Relaxed point defects in Mg2Si5N8 (P21)

Each is one defect in a periodic cell, named by the atoms that it adds and removes. Nearby atoms may have rearranged, and its site needn't be the most stable one. Unless it was free, the lattice is the bulk crystal's, which may come from another functional.

N in place of one Mg atom (Mg15N65Si40, charge -1), loosely relaxed in r2SCAN:
120
Lattice="-6.5922 -9.3127 -0.1521 6.5922 -9.3127 0.1521 -6.5315 0 11.0611" pbc="T T T"
Si -4.269 -7.663 -0.052
N -3.216 -13.828 -0.042
N -3.169 -4.506 -0.048
N -0.622 -3.288 -0.013
N 0.647 -17.266 0.104
N -1.043 -6.163 0.868
Mg 0.059 -1.514 0.931
N -1.089 -15.483 0.98
Mg 0.004 -11.013 1.041
Si -2.655 -14.862 1.23
Si -2.614 -5.568 1.225
N -2.824 -11.439 1.343
Si -0.356 -7.706 1.347
Si -0.386 -17 1.446
Si -2.79 -9.704 1.41
N -3.765 -6.834 1.365
N 3.835 -11.419 1.497
N 2.779 -6.816 1.473
Si 3.804 -9.686 1.583
N -1.168 -9.218 1.703
Mg 0.094 -4.519 1.749
N 5.42 -9.193 1.923
Mg -0.037 -14.387 2.566
N -2.666 -13.929 2.728
Si -2.151 -12.239 2.718
N -0.458 -12.201 2.712
N -3.915 -9.27 2.695
N -2.524 -4.595 2.726
Si -2.116 -2.899 2.725
Si -4.418 -7.59 2.805
N -6.112 -7.208 2.781
N -0.405 -2.64 2.755
N 2.695 -9.247 2.875
Si 2.147 -7.573 2.869
N 0.447 -7.448 2.864
Mg -7.053 -9.868 3.512
N -5.401 -13.867 3.649
N -5.195 -4.338 3.715
Mg -0.136 -9.189 3.821
Si -3.787 -14.362 4.017
Si -3.712 -5.004 4.029
N -3.838 -16.086 4.111
Si -6.165 -12.389 4.093
N -2.779 -11.446 4.106
N -6.016 -8.235 4.12
N -3.637 -6.738 4.09
N -2.704 -2.09 4.136
Si 0.423 -12.308 4.195
Si -3.971 -10.19 4.207
Si 2.647 -10.187 4.373
N -5.467 -10.897 4.612
Mg 0.004 -6.212 4.579
N 1.063 -10.749 4.654
N -7.205 -12.636 5.433
N -5.85 -7.666 5.424
Si -4.288 -16.972 5.519
N -3.193 -13.805 5.548
N -0.631 -12.562 5.548
Si -2.311 -12.311 5.518
N -3.425 -9.144 5.501
Si -4.134 -7.573 5.492
N 0.635 -7.972 5.628
N -3.108 -4.495 5.578
Si -2.274 -2.998 5.558
N 3.176 -9.144 5.653
Mg -6.533 -10.864 6.468
Mg -0.008 -10.832 6.608
N -0.968 -6.108 6.554
N -7.739 -6.11 6.653
Si -6.966 -7.587 6.805
N -3.881 -16.082 6.932
Si -2.695 -14.838 6.883
N -2.756 -11.413 6.934
Si -9.329 -9.658 6.853
N -3.654 -6.822 6.948
Si -2.543 -5.523 6.857
N -2.732 -2.084 6.943
Si -2.778 -9.687 7.025
N -7.702 -9.152 7.046
Si -0.338 -7.672 7.021
Mg -6.486 -4.512 6.976
Mg -6.408 -13.839 7.272
N -1.181 -9.163 7.353
Si -8.699 -12.198 8.186
N -6.995 -12.014 8.155
N -10.425 -9.213 8.172
N -2.78 -13.839 8.33
Si -2.139 -12.229 8.322
N -0.434 -12.14 8.284
Si -4.345 -7.577 8.314
N -6.031 -7.466 8.262
N -2.589 -4.579 8.342
Si -4.428 -16.87 8.352
N -6.131 -16.762 8.396
N -3.866 -9.268 8.352
N -5.412 -13.829 9.336
Mg -6.557 -9.208 9.272
N -5.332 -4.52 9.309
Mg -0.162 -9.179 9.46
N -9.431 -11.491 9.555
Si -10.522 -10.187 9.641
N -10.395 -6.749 9.59
Si -3.737 -5.027 9.622
Si -6.18 -3.042 9.621
Si -3.803 -14.321 9.654
Si -6.203 -12.312 9.668
N -2.688 -11.446 9.746
N -3.729 -6.767 9.704
Si -3.873 -10.216 9.844
Mg -6.519 -6.205 9.957
N -5.528 -1.452 10.058
Mg -6.535 -15.456 10.154
N -5.435 -10.818 10.163
N -7.279 -12.54 10.936
N -9.96 -9.171 10.942
Si -8.916 -12.313 10.981
N -5.866 -7.953 11.034
N -3.312 -9.149 11.108
Si -4.197 -7.66 11.106
Si -2.245 -12.33 11.154

N in place of one Mg atom (Mg15N65Si40, charge -3), loosely relaxed in r2SCAN:
120
Lattice="-6.5922 -9.3127 -0.1521 6.5922 -9.3127 0.1521 -6.5315 0 11.0611" pbc="T T T"
N -3.216 -13.879 -0.027
N 3.214 -13.775 0.081
N 0.707 -7.688 0.119
Si 2.368 -7.659 0.105
N -1.285 -6.148 0.58
N -1.007 -15.459 1.002
Mg -0.017 -1.724 1
Si -2.754 -5.562 1.127
Si -2.6 -14.894 1.266
N -2.78 -11.471 1.314
Si -2.774 -9.733 1.321
N -1.189 -9.156 1.275
Si -0.526 -7.549 1.314
N -3.879 -6.841 1.313
Si -0.341 -17.038 1.392
N 3.88 -11.492 1.473
Si 3.869 -9.769 1.527
N 2.919 -6.897 1.543
Mg 0.16 -13.677 1.597
N 5.476 -9.268 1.8
Mg 0 -4.934 2.03
N -2.664 -13.925 2.733
Si -2.153 -12.251 2.71
N -0.464 -12.067 2.736
Mg 0.138 -10.005 2.746
N -3.788 -9.286 2.722
Si -4.41 -7.643 2.724
N -2.687 -4.662 2.667
Si -2.109 -3.001 2.703
N -0.399 -2.964 2.701
N -6.115 -7.565 2.759
N -0.23 -6.891 2.844
N 2.886 -9.375 2.888
Si 2.342 -7.734 2.925
N 0.711 -8.069 2.976
N -5.393 -4.594 3.672
Mg -6.709 -9.236 3.787
N -5.329 -13.892 3.887
Si -3.782 -5.093 3.993
N -3.658 -16.143 4.124
Si -3.728 -14.41 4.063
Si -6.171 -12.404 4.081
N -2.787 -11.534 4.13
N -3.812 -6.817 4.114
N -2.712 -2.23 4.11
Si 0.396 -12.42 4.195
Si -3.901 -10.242 4.213
Si 2.693 -10.292 4.345
Mg -6.525 -6.277 4.424
N -5.501 -10.831 4.491
N 1.145 -10.919 4.581
Mg -0.079 -6.248 4.72
N -7.212 -12.639 5.439
Si -4.21 -16.997 5.53
Si -2.267 -12.367 5.542
N -3.372 -9.201 5.509
N -5.899 -8.019 5.496
Si -4.24 -7.714 5.53
N -3.165 -4.562 5.537
Si -2.294 -3.064 5.543
N -3.062 -13.889 5.582
N -0.591 -12.631 5.577
N 3.118 -9.241 5.634
N 0.743 -7.795 5.777
N -7.503 -6.164 6.426
Mg -6.58 -10.848 6.513
Mg 0.062 -10.772 6.486
N -1.092 -6.156 6.62
Si -9.401 -9.739 6.837
Si -2.505 -14.921 6.865
N -2.719 -11.448 6.929
Si -6.913 -7.777 6.885
Si -2.664 -5.588 6.87
N -2.814 -2.172 6.934
N -3.62 -16.213 6.963
Si -2.714 -9.707 7.033
N -7.816 -9.223 6.954
N -3.842 -6.836 6.957
Si -0.317 -7.656 7.062
Mg -6.361 -4.497 7.14
Mg -6.462 -13.852 7.204
N -1.114 -9.183 7.364
N -7.056 -12.103 8.132
Si -8.739 -12.256 8.175
N -10.504 -9.302 8.17
Si -4.387 -16.906 8.328
N -2.562 -13.94 8.343
Si -2.067 -12.244 8.311
N -0.374 -12.079 8.252
N -3.805 -9.274 8.322
N -2.681 -4.615 8.332
N -6.085 -16.712 8.396
Si -4.439 -7.654 8.366
N -6.147 -7.632 8.436
N -5.338 -13.826 9.155
N -5.356 -4.557 9.253
Mg -0.073 -9.177 9.486
Si -3.774 -14.356 9.566
Si -6.186 -12.343 9.613
N -9.366 -11.513 9.584
N -10.35 -6.779 9.559
Si -3.766 -5.08 9.639
Si -6.199 -3.069 9.616
N -2.719 -11.482 9.694
Si -10.544 -10.263 9.656
N -3.724 -6.815 9.711
Si -3.911 -10.25 9.779
N -5.451 -10.854 10.013
Mg -6.599 -6.17 9.954
Mg -6.583 -15.406 10.064
N -5.519 -1.543 10.128
Mg -6.704 -9.249 10.187
N -7.215 -12.855 10.881
N -10.07 -9.209 10.928
Si -10.853 -7.685 10.941
N -7.246 -3.376 10.929
N -5.928 -17.242 11.038
Si -8.836 -12.389 10.979
Si -2.302 -12.371 11.1
N -3.387 -9.213 11.105

N in place of one Mg atom (Mg15N65Si40, charge -5), loosely relaxed in r2SCAN:
120
Lattice="-6.5922 -9.3127 -0.1521 6.5922 -9.3127 0.1521 -6.5315 0 11.0611" pbc="T T T"
N -3.22 -13.845 -0.033
N 3.28 -13.809 0.093
N 3.04 -9.247 0.135
N 0.576 -7.885 0.054
Si 2.261 -7.73 0.132
N -1.199 -6.116 0.719
N 5.638 -9.248 0.868
N -1.109 -15.484 0.989
Mg 0.039 -1.764 0.964
Si -0.316 -17.022 1.243
Si -2.701 -5.544 1.201
Si -2.698 -14.92 1.266
N -2.709 -11.451 1.308
N 3.87 -11.465 1.448
Si -2.756 -9.707 1.428
Si -0.484 -7.568 1.388
N -3.747 -6.874 1.381
Si 4.097 -9.705 1.522
N 2.744 -6.848 1.514
Mg 0.099 -13.72 1.658
N -1.287 -9.012 1.807
Mg 0.042 -4.887 2.098
N -2.76 -13.928 2.736
Si -2.188 -12.265 2.736
N -3.95 -9.36 2.701
Si -4.482 -7.691 2.699
N -6.202 -7.648 2.681
N -2.682 -4.653 2.709
Si -2.164 -2.935 2.716
N -0.438 -2.909 2.685
N -0.504 -12.123 2.795
N 0.296 -6.855 2.752
Mg 0.088 -10.099 2.922
Si 1.898 -7.503 2.898
N 1.795 -9.154 2.992
N 4.303 -9.414 3.186
N -5.443 -4.635 3.678
Mg -7.039 -9.221 3.791
N -5.417 -13.809 3.935
Si -3.823 -5.103 3.998
N -3.918 -16.075 4.123
Si -3.831 -14.363 4.089
Si -6.287 -12.349 4.097
N -2.883 -11.536 4.13
Si 2.801 -10.061 4.113
N -3.878 -6.847 4.092
N -2.917 -2.336 4.099
Si -4.034 -10.258 4.214
Si 0.405 -12.417 4.269
Mg -6.598 -6.303 4.365
N -5.629 -10.799 4.545
N 1.202 -10.982 4.689
Mg -0.029 -6.333 4.694
N -7.343 -12.616 5.418
Si -4.268 -17.027 5.52
N -3.5 -9.227 5.508
N -5.977 -7.977 5.486
Si -4.31 -7.721 5.517
Si -2.438 -3.063 5.523
N -3.151 -13.858 5.597
N -0.671 -12.65 5.593
Si -2.328 -12.346 5.552
N -3.232 -4.61 5.568
N 3.16 -9.197 5.661
N 0.68 -7.952 5.764
Mg 0.105 -10.64 6.442
N -7.611 -6.177 6.382
Mg -6.654 -10.877 6.489
N -1.062 -6.168 6.594
Si -9.415 -9.733 6.848
Si -2.589 -14.904 6.855
N -2.796 -11.442 6.944
Si -6.963 -7.736 6.872
N -3.808 -6.881 6.944
Si -2.652 -5.613 6.861
N -3.757 -16.156 6.951
Si -2.797 -9.703 7.024
N -2.843 -2.17 6.958
Mg -6.428 -13.853 7.096
N -7.806 -9.226 7.148
Si -0.352 -7.718 7.078
Mg -6.473 -4.458 7.121
N -1.226 -9.172 7.266
N -7.048 -12.177 8.092
Si -8.733 -12.287 8.158
N -10.468 -9.281 8.198
Si -4.413 -16.911 8.349
N -2.526 -13.909 8.325
Si -2.071 -12.192 8.312
N -0.377 -12.009 8.253
N -2.682 -4.651 8.342
N -6.128 -16.789 8.437
N -3.845 -9.254 8.365
Si -4.428 -7.623 8.366
N -6.137 -7.515 8.376
N -5.27 -13.829 9.125
N -5.362 -4.529 9.243
N -10.195 -6.773 9.501
Si -3.708 -14.35 9.561
Si -6.161 -12.37 9.571
N -9.272 -11.497 9.582
Mg -6.68 -9.177 9.576
Si -6.174 -3.02 9.595
N -2.764 -11.488 9.705
Si -10.455 -10.243 9.672
Si -3.788 -5.076 9.651
Si -3.941 -10.242 9.838
N -3.811 -6.811 9.756
N -5.509 -10.84 9.907
Mg -0.069 -9.068 9.965
Mg -6.582 -6.147 10.018
Mg -6.591 -15.268 10.072
N -5.404 -1.553 10.161
N -7.17 -12.937 10.852
N -9.914 -9.173 10.941
Si -10.659 -7.608 10.939
N -7.234 -3.348 10.89
N -5.713 -16.908 11.043
Si -8.783 -12.392 10.98
Si -2.295 -12.354 11.106

N in place of one Mg atom (Mg15N65Si40, charge +2, atomic moments summing to 0.7 μB), loosely relaxed in r2SCAN:
120
Lattice="-6.5922 -9.3127 -0.1521 6.5922 -9.3127 0.1521 -6.5315 0 11.0611" pbc="T T T"
Si -2.341 -12.352 -0.052
N -3.221 -13.851 -0.029
N -3.12 -4.591 -0.028
N 0.7 -7.968 0.127
Si 2.372 -7.72 0.083
N -1.06 -15.486 0.922
Mg 0.025 -1.552 0.966
Mg 0.005 -10.86 1.063
N -0.956 -6.146 1.081
Si -2.631 -14.886 1.243
N -2.808 -11.459 1.349
N -3.732 -6.868 1.327
Si -2.574 -5.599 1.282
Si -0.35 -17.016 1.377
Si -2.849 -9.738 1.417
Si -0.379 -7.729 1.412
N 3.833 -11.498 1.492
N -1.252 -9.175 1.495
N 2.819 -6.873 1.516
Si 3.857 -9.772 1.562
Mg 0.255 -4.464 1.673
Mg 0.109 -13.857 1.753
N 5.448 -9.215 1.867
N -2.646 -13.936 2.725
Si -2.147 -12.24 2.737
N -0.445 -12.089 2.723
Si -4.4 -7.596 2.732
N -6.1 -7.456 2.711
Si -2.086 -2.939 2.727
N -0.395 -2.76 2.672
N -3.889 -9.282 2.753
N -2.573 -4.655 2.808
N 2.783 -9.357 2.901
Si 2.378 -7.712 2.911
N 0.58 -7.675 3.079
N -5.399 -13.878 3.617
Mg -6.68 -9.217 3.678
N -5.4 -4.566 3.671
Si -3.8 -14.363 3.997
Si -6.153 -12.338 4.003
Si -3.816 -5.067 4.029
N -3.665 -16.115 4.079
N -2.831 -11.534 4.128
N -3.778 -6.796 4.121
N -2.693 -2.178 4.13
Si 0.38 -12.373 4.22
Si -3.936 -10.239 4.245
N -0.002 -7.559 4.252
Si 2.648 -10.314 4.392
Mg -6.599 -6.215 4.43
N -5.529 -10.818 4.551
Mg -0.766 -5.443 4.64
N 1.185 -10.989 4.809
N -7.208 -12.768 5.332
N 0.675 -7.768 5.386
Si -4.101 -16.985 5.456
N -0.675 -12.714 5.547
Si -2.337 -12.374 5.534
N -3.433 -9.195 5.523
N -5.937 -7.958 5.469
Si -4.262 -7.693 5.522
Si -2.29 -3.049 5.537
N -3.225 -13.859 5.564
N -3.133 -4.561 5.553
N 3.147 -9.219 5.673
N -7.632 -6.181 6.397
Mg -6.573 -10.902 6.464
Mg -0.026 -10.914 6.524
N -1.072 -6.129 6.589
Si -2.61 -14.887 6.832
N -3.769 -16.172 6.9
N -2.738 -11.448 6.94
Si -9.347 -9.739 6.886
Si -6.929 -7.717 6.86
Si -2.664 -5.576 6.898
N -2.695 -2.156 6.942
Si -2.753 -9.717 7.01
Si -0.401 -7.647 6.965
N -3.794 -6.849 6.954
N -7.752 -9.218 7.172
N -1.121 -9.179 7.234
Mg -6.464 -4.556 7.187
Mg -6.352 -13.91 7.27
N -6.064 -16.771 8.243
Si -8.684 -12.27 8.191
N -6.981 -12.143 8.158
N -10.459 -9.296 8.181
Si -4.368 -16.932 8.311
N -2.643 -13.941 8.32
Si -2.118 -12.261 8.322
N -0.419 -12.096 8.293
N -3.815 -9.287 8.356
Si -4.397 -7.63 8.356
N -6.102 -7.51 8.382
N -2.651 -4.622 8.359
Mg -6.685 -9.26 9.326
Mg -0.049 -9.246 9.346
N -5.365 -4.562 9.291
N -5.337 -13.871 9.356
N -10.326 -6.812 9.54
Si -3.725 -14.383 9.646
N -9.329 -11.499 9.581
Si -10.514 -10.262 9.65
Si -3.77 -5.065 9.645
Si -6.18 -3.061 9.627
Si -6.167 -12.365 9.681
N -2.751 -11.543 9.739
N -3.767 -6.805 9.739
Si -3.887 -10.261 9.832
Mg -6.557 -15.512 10.023
N -5.478 -10.824 10.143
Mg -6.483 -6.237 10.056
N -5.498 -1.515 10.093
N -5.883 -17.25 11.041
N -7.198 -12.635 11.037
N -10.044 -9.221 10.965
Si -10.796 -7.671 10.957
N -7.155 -3.339 11.018
Si -2.238 -12.388 11.148
N -3.322 -9.22 11.116

N in place of one Mg atom (Mg15N65Si40, charge -2, atomic moments summing to 0.7 μB), loosely relaxed in r2SCAN:
120
Lattice="-6.5922 -9.3127 -0.1521 6.5922 -9.3127 0.1521 -6.5315 0 11.0611" pbc="T T T"
N -3.232 -13.871 -0.019
N 3.223 -13.773 0.089
N 0.666 -7.766 0.143
Si 2.334 -7.677 0.119
N -1.276 -6.121 0.608
N -1.04 -15.477 0.972
Mg -0.003 -1.698 0.999
Si -2.77 -5.547 1.148
Si -2.614 -14.89 1.261
N -2.803 -11.478 1.322
Si -0.622 -7.572 1.257
N -3.866 -6.85 1.32
Si -0.351 -17.037 1.378
Si -2.816 -9.746 1.353
N -1.242 -9.151 1.385
N 3.872 -11.493 1.487
Si 3.868 -9.773 1.534
Mg 0.137 -13.685 1.599
N 2.864 -6.879 1.553
N 5.472 -9.266 1.802
Mg 0.058 -4.852 1.916
N -2.634 -13.93 2.735
Si -2.158 -12.246 2.714
N -0.472 -12.062 2.732
Mg 0.128 -10.025 2.743
N -3.856 -9.303 2.734
Si -4.431 -7.641 2.728
N -6.133 -7.541 2.747
N -2.679 -4.663 2.688
Si -2.103 -2.995 2.715
N -0.395 -2.945 2.698
N -0.15 -6.934 2.8
N 2.876 -9.359 2.9
Si 2.432 -7.706 2.973
N 0.726 -7.993 3.058
N -5.402 -4.593 3.655
N -5.298 -13.889 3.822
Mg -6.697 -9.236 3.769
Si -3.799 -5.095 3.998
N -3.563 -16.133 4.148
Si -3.698 -14.395 4.064
Si -6.165 -12.413 4.07
N -2.799 -11.537 4.138
N -3.814 -6.82 4.115
N -2.706 -2.219 4.122
Si 0.39 -12.42 4.185
Si -3.924 -10.25 4.232
Si 2.689 -10.295 4.363
Mg -6.557 -6.268 4.421
N -5.519 -10.848 4.524
N 1.132 -10.906 4.565
Mg -0.113 -6.074 4.715
N -7.217 -12.725 5.408
Si -4.178 -16.969 5.542
Si -2.265 -12.364 5.549
N -3.39 -9.202 5.517
N -5.916 -8.018 5.48
Si -4.256 -7.715 5.529
N -3.202 -4.56 5.547
Si -2.296 -3.084 5.543
N -3.064 -13.884 5.598
N -0.588 -12.643 5.573
N 3.086 -9.243 5.661
N 0.763 -7.66 5.685
Mg -6.591 -10.884 6.504
Mg 0.06 -10.822 6.494
N -7.493 -6.161 6.454
N -1.124 -6.165 6.609
Si -9.402 -9.748 6.85
Si -2.494 -14.913 6.884
N -2.701 -11.442 6.938
Si -6.914 -7.786 6.88
Si -2.689 -5.59 6.874
N -2.798 -2.181 6.933
N -3.591 -16.22 6.98
Si -2.686 -9.701 7.02
N -7.813 -9.236 6.97
Si -0.299 -7.644 7.001
N -3.871 -6.83 6.959
Mg -6.34 -4.504 7.145
Mg -6.466 -13.895 7.24
N -1.065 -9.188 7.283
N -7.057 -12.131 8.125
Si -8.74 -12.269 8.181
N -10.499 -9.307 8.184
Si -4.369 -16.909 8.335
N -6.069 -16.712 8.347
Si -2.06 -12.243 8.321
N -0.366 -12.088 8.26
N -3.74 -9.257 8.338
N -2.693 -4.627 8.342
N -2.566 -13.934 8.358
N -6.137 -7.673 8.44
Si -4.422 -7.661 8.37
N -5.346 -13.845 9.175
N -5.367 -4.57 9.266
Mg -0.041 -9.19 9.434
Si -3.776 -14.358 9.578
Si -6.186 -12.351 9.612
N -9.363 -11.514 9.585
N -10.338 -6.783 9.567
Si -6.195 -3.075 9.629
N -2.688 -11.473 9.713
Si -10.539 -10.268 9.667
N -3.763 -6.817 9.737
Si -3.777 -5.082 9.651
Si -3.888 -10.252 9.779
Mg -6.589 -6.184 9.945
N -5.436 -10.855 9.958
Mg -6.664 -9.228 9.96
Mg -6.591 -15.427 10.053
N -5.517 -1.547 10.132
N -7.219 -12.842 10.888
N -10.066 -9.213 10.941
Si -10.851 -7.689 10.945
N -5.927 -17.24 11.025
Si -8.84 -12.383 10.986
N -7.229 -3.387 10.96
Si -2.29 -12.371 11.116
N -3.407 -9.217 11.126

N in place of one Mg atom (Mg15N65Si40, charge -4, atomic moments summing to 0.7 μB), loosely relaxed in r2SCAN:
120
Lattice="-6.5922 -9.3127 -0.1521 6.5922 -9.3127 0.1521 -6.5315 0 11.0611" pbc="T T T"
N -3.258 -13.857 -0.017
N 0.604 -7.868 0.047
N 3.277 -13.813 0.109
N 3.036 -9.22 0.127
Si 2.277 -7.684 0.114
N -1.179 -6.091 0.757
N 5.654 -9.289 0.924
Mg 0.075 -1.803 0.945
N -1.136 -15.519 0.994
Si -2.706 -5.545 1.215
Si -0.322 -17.037 1.258
Si -2.703 -14.92 1.282
N -2.721 -11.457 1.319
Si -2.765 -9.714 1.397
Si -0.486 -7.571 1.36
N -3.749 -6.879 1.383
N 3.857 -11.473 1.462
Si 4.084 -9.723 1.463
N 2.726 -6.846 1.536
N -1.235 -9.078 1.572
Mg 0.058 -13.81 1.73
Mg 0.381 -10.336 1.763
Mg 0.083 -4.939 2.145
Si -2.136 -12.227 2.743
N -0.429 -12.055 2.735
N -3.902 -9.333 2.708
N -6.214 -7.663 2.7
Si -4.486 -7.689 2.707
N -2.706 -4.65 2.722
Si -2.137 -2.968 2.712
N -0.421 -2.939 2.665
N -2.687 -13.925 2.754
N 0.272 -6.96 2.787
Si 1.893 -7.527 2.912
N 1.831 -9.245 2.97
N 4.12 -9.312 3.118
N -5.463 -4.613 3.689
Mg -7.101 -9.179 3.839
N -5.395 -13.824 3.882
Si -3.843 -5.097 4.013
N -3.944 -16.095 4.139
Si -3.809 -14.368 4.079
Si -6.262 -12.358 4.087
N -2.89 -11.533 4.119
N -3.909 -6.837 4.107
N -2.751 -2.268 4.115
Si 0.429 -12.342 4.249
Si -4.029 -10.249 4.203
Si 2.763 -10.148 4.223
Mg -6.595 -6.28 4.389
N -5.642 -10.779 4.504
Mg -0.002 -6.385 4.726
N 1.348 -11.054 4.824
N -7.276 -12.638 5.453
N -0.682 -12.572 5.547
Si -2.344 -12.325 5.545
N -3.522 -9.228 5.52
N -6.003 -7.979 5.502
Si -4.327 -7.72 5.529
Si -2.372 -3.065 5.543
Si -4.255 -17.034 5.558
N -3.149 -13.855 5.593
N -3.206 -4.592 5.563
N 3.237 -9.174 5.662
N 0.699 -8.023 5.823
Mg 0.083 -10.594 6.43
N -7.611 -6.141 6.384
Mg -6.623 -10.857 6.493
N -1.046 -6.174 6.595
Si -2.594 -14.883 6.867
N -2.834 -11.442 6.946
Si -9.389 -9.725 6.877
Si -6.969 -7.697 6.896
Si -2.636 -5.612 6.858
N -3.75 -16.147 6.968
Si -2.841 -9.705 7.045
N -3.807 -6.877 6.95
N -2.773 -2.156 6.967
Si -0.365 -7.724 7.11
Mg -6.456 -4.404 7.068
Mg -6.427 -13.834 7.158
N -7.79 -9.198 7.221
N -1.281 -9.151 7.344
Si -8.698 -12.263 8.185
N -7.004 -12.103 8.157
N -0.415 -12.006 8.238
N -10.48 -9.284 8.192
N -2.559 -13.905 8.34
Si -2.106 -12.191 8.313
N -2.635 -4.639 8.343
Si -4.419 -16.91 8.359
N -3.966 -9.291 8.37
Si -4.453 -7.608 8.37
N -6.152 -7.455 8.396
N -6.131 -16.775 8.456
N -5.291 -13.814 9.181
N -5.351 -4.509 9.217
Mg -6.723 -9.159 9.532
N -10.209 -6.776 9.516
Si -3.725 -14.353 9.584
N -9.295 -11.504 9.598
Si -3.779 -5.056 9.634
Si -6.194 -3.015 9.566
Si -6.182 -12.368 9.664
N -2.822 -11.491 9.708
Si -10.484 -10.248 9.665
N -3.784 -6.797 9.74
Si -3.988 -10.243 9.871
Mg -0.086 -9.074 9.958
Mg -6.598 -6.093 10.017
Mg -6.615 -15.275 10.087
N -5.433 -1.553 10.133
N -5.559 -10.836 10.201
N -7.215 -12.961 10.901
N -9.984 -9.19 10.943
Si -10.687 -7.616 10.945
N -7.256 -3.348 10.857
Si -8.826 -12.406 10.997
N -5.739 -16.913 11.053
Si -2.31 -12.359 11.101

N in place of one Si atom (Mg16N65Si39, charge +1), loosely relaxed in r2SCAN:
120
Lattice="-6.5922 -9.3127 -0.1521 6.5922 -9.3127 0.1521 -6.5315 0 11.0611" pbc="T T T"
Si -4.274 -7.703 -0.097
N -3.198 -4.527 -0.06
N 0.642 -17.309 0.022
N -3.157 -13.836 -0.036
Si -2.302 -12.331 -0.031
N -0.616 -12.568 0.053
N 0.67 -7.982 0.051
Si 2.351 -7.702 0.062
N -1.035 -15.459 0.891
N -1.061 -6.152 0.927
Mg 0.092 -10.794 1.041
Mg -0.032 -1.557 1.004
Si -2.608 -14.894 1.23
Si -2.649 -5.572 1.223
N -3.801 -6.836 1.313
Si -0.373 -17 1.388
N -2.712 -11.431 1.385
Si -0.355 -7.679 1.407
N 3.839 -11.448 1.472
Si -2.785 -9.688 1.454
N 2.838 -6.86 1.485
Si 3.804 -9.717 1.58
Mg 0.138 -4.549 1.735
Mg 0.132 -13.834 1.761
N -1.182 -9.172 1.774
N 5.394 -9.178 1.934
N -2.609 -13.937 2.729
N -3.924 -9.226 2.744
Si -4.465 -7.54 2.72
N -6.16 -7.374 2.733
N -2.712 -4.61 2.71
Si -2.142 -2.951 2.709
N -0.444 -2.81 2.714
Si -2.122 -12.247 2.766
N -0.361 -12.06 2.857
N 2.619 -9.324 2.861
Si 2.165 -7.606 2.875
N 0.472 -7.416 2.896
N -5.348 -13.842 3.731
Mg -6.697 -9.155 3.706
Mg -0.18 -9.187 3.829
N 1.087 -13.652 3.854
Si -3.748 -14.382 4.024
Si -3.837 -4.928 4.037
N -3.763 -16.126 4.104
Si -6.202 -12.353 4.064
N -2.803 -11.468 4.109
N -3.925 -6.67 4.112
N -2.829 -2.243 4.11
N 0.3 -12.308 4.167
Si -3.957 -10.198 4.222
Si 2.589 -10.325 4.325
N -5.529 -10.8 4.532
Mg -6.612 -6.134 4.455
N 0.949 -10.962 4.633
Mg 0.035 -6.194 4.588
N -0.534 -12.62 5.296
N -7.23 -12.625 5.428
Si -4.252 -17.039 5.491
N -3.08 -13.85 5.542
Si -2.257 -12.34 5.457
N -3.365 -9.142 5.485
N -5.933 -7.974 5.471
Si -4.27 -7.652 5.508
N 3.089 -9.287 5.637
N 0.66 -7.994 5.6
N -3.198 -4.506 5.584
Si -2.31 -3.031 5.556
N -7.577 -6.133 6.414
Mg -6.593 -10.86 6.467
N -1.037 -6.168 6.503
Mg 0.009 -10.946 6.612
Si -2.584 -14.901 6.839
Si -6.93 -7.708 6.848
Si -2.607 -5.574 6.832
N -3.72 -16.199 6.902
N -2.618 -11.455 6.887
Si -9.394 -9.727 6.876
N -3.794 -6.811 6.935
Si -2.723 -9.707 7.011
Si -0.327 -7.701 6.985
N -2.755 -2.143 6.966
N -7.793 -9.181 7.156
Mg -6.476 -13.869 7.26
N -1.124 -9.207 7.352
Mg -6.26 -4.731 7.359
Si -8.7 -12.243 8.2
N -7.002 -12.071 8.203
N -10.486 -9.285 8.194
Si -4.385 -16.909 8.319
N -6.083 -16.731 8.319
N -2.669 -13.943 8.314
Si -2.08 -12.295 8.301
N -0.371 -12.226 8.256
N -3.855 -9.294 8.311
Si -4.383 -7.61 8.333
N -2.592 -4.628 8.335
N -6.091 -7.468 8.352
N -5.376 -13.856 9.333
Mg -6.651 -9.231 9.31
N -5.313 -4.568 9.344
Mg -0.05 -9.19 9.437
Si -3.766 -14.372 9.626
N -9.339 -11.505 9.606
N -10.356 -6.797 9.559
Si -3.704 -5.069 9.644
Si -6.16 -3.07 9.649
Si -6.162 -12.343 9.697
N -2.702 -11.503 9.691
Si -10.502 -10.243 9.683
N -3.733 -6.807 9.715
Si -3.863 -10.24 9.809
Mg -6.528 -15.543 10.038
N -5.439 -10.815 10.144
Mg -6.521 -6.236 10.074
N -5.499 -1.516 10.11
N -9.946 -9.202 10.969
N -7.178 -3.339 11.012
Si -2.258 -12.356 11.124
N -3.313 -9.194 11.092
